Relaxed structures: Mo3Si on BP(001)

The contact is strained to fit the semiconductor's face, in one or more orientations, and the learned potential PET-MAD chose the terminations. DFT then relaxed each cell, with the semiconductor's middle held.

A periodic cell with two interfaces (B45Mo34P50Si12), relaxed in r2SCAN:
141
Lattice="3.2046 6.4092 0 -6.4092 3.2046 0 2.0227 -1.2512 36.2295" pbc="T T T"
B 0 0 0
B -3.205 3.205 0
B 0 3.205 0
B -3.205 6.409 0
B 0 6.409 0
P -3.205 1.602 1.133
P 0 1.602 1.133
P -3.205 4.807 1.133
P 0 4.807 1.133
P -3.205 8.011 1.133
B -1.602 1.602 2.266
B -4.807 4.807 2.266
B -1.602 4.807 2.266
B 1.602 4.807 2.266
B -1.602 8.011 2.266
P -4.807 3.205 3.399
P -1.602 3.205 3.399
P 1.602 3.205 3.399
P -1.602 6.409 3.399
P 1.602 6.409 3.399
B 0.003 0.001 4.535
B -3.205 3.208 4.535
B 0.002 3.204 4.535
B -3.208 6.419 4.532
B -0.001 6.409 4.529
P -3.21 1.598 5.665
P -0.001 1.599 5.67
P -3.216 4.822 5.66
P 0.015 4.811 5.666
P -3.205 8.018 5.68
B -1.611 1.562 6.793
B -4.815 4.836 6.816
B -1.6 4.818 6.755
B 1.616 4.808 6.836
B -1.603 8.042 6.812
P -1.619 3.19 7.829
P -1.585 6.417 7.9
P 1.598 3.221 7.994
P -4.818 3.261 7.96
P 1.614 6.383 8.011
B -3.171 3.219 8.993
B -0.096 3.198 9.011
B -3.139 6.426 9.082
B -0.029 6.392 9.116
B 0.029 0.036 9.195
P -3.21 1.657 10.14
P -2.83 4.78 10.139
P -0.447 4.738 10.218
P -2.967 8.002 10.241
P -0.181 1.717 10.277
Mo -1.894 2.138 12.214
Mo 0.43 3.221 12.174
Si -4.038 4.471 12.172
Mo -1.164 7.969 12.292
Mo 2.788 4.131 12.405
Si 0.821 5.957 12.398
Mo -1.585 5.232 13.145
Mo 0.065 0.401 13.171
Si -0.734 2.817 14.521
Mo -3.554 3.192 14.497
Mo 2.035 2.381 14.574
Mo 0.464 7.227 14.616
Si -2.346 7.607 14.626
Mo 1.248 4.803 14.654
Mo 0.051 0.406 15.644
Mo -1.553 5.187 15.625
Mo -1.937 2.419 16.93
Mo 0.415 3.184 16.947
Mo 2.873 3.992 16.947
Si -3.953 4.393 16.896
Si 0.849 6.006 16.947
Mo -1.176 8.004 16.948
Mo 0.054 0.385 18.124
Mo -1.574 5.217 18.109
Mo 2.062 2.36 19.291
Si -0.761 2.802 19.287
Mo -3.575 3.223 19.305
Mo 1.252 4.817 19.288
Mo 0.452 7.188 19.288
Si -2.354 7.616 19.339
Mo 0.073 0.407 20.605
Mo -1.571 5.207 20.588
Mo -1.982 2.426 21.617
Mo 0.443 3.203 21.587
Si 0.847 6.021 21.608
Mo 2.872 3.986 21.658
Si -3.978 4.426 21.716
Mo -1.151 8.018 21.733
Mo -0.017 0.374 23.085
Mo -1.547 5.23 23.066
Si -0.72 2.78 23.84
Mo 1.108 4.744 23.837
Mo 0.486 7.204 23.949
Mo -3.311 3.264 24.014
Mo 2.025 2.384 24.054
Si -2.426 7.536 24.054
P 0.495 1.506 26.008
P -2.891 4.978 25.955
P 0.431 5.396 25.995
P -2.835 1.957 26.094
P 3.656 5.531 26.089
B -1.214 5.187 27.039
B -1.159 1.926 27.115
B 2.009 5.224 27.149
B 2.032 1.858 27.217
B -1.194 8.395 27.238
P -1.15 3.567 28.221
P 2.009 3.551 28.236
P -1.237 6.75 28.271
P 2.019 6.779 28.331
P 2.04 0.335 28.401
B -2.74 3.546 29.438
B 3.597 3.548 29.415
B 0.423 3.57 29.395
B 0.392 6.759 29.418
B 0.412 0.355 29.475
P -2.778 1.948 30.565
P 0.418 1.969 30.564
P 3.611 5.148 30.57
P -2.78 5.157 30.56
P 0.415 5.158 30.551
B -1.181 1.952 31.7
B 2.024 1.955 31.695
B -1.181 5.161 31.694
B 2.014 5.155 31.698
B -1.184 8.362 31.695
P 2.023 0.351 32.831
P -1.182 3.556 32.831
P 2.023 3.556 32.831
P -1.182 6.76 32.831
P 2.023 6.76 32.831
B 0.42 0.351 33.964
B -2.784 3.556 33.964
B 0.42 3.556 33.964
B 3.625 3.556 33.964
B 0.42 6.76 33.964
P -2.784 1.953 35.097
P 0.42 1.953 35.097
P -2.784 5.158 35.097
P 0.42 5.158 35.097
P 3.625 5.158 35.097
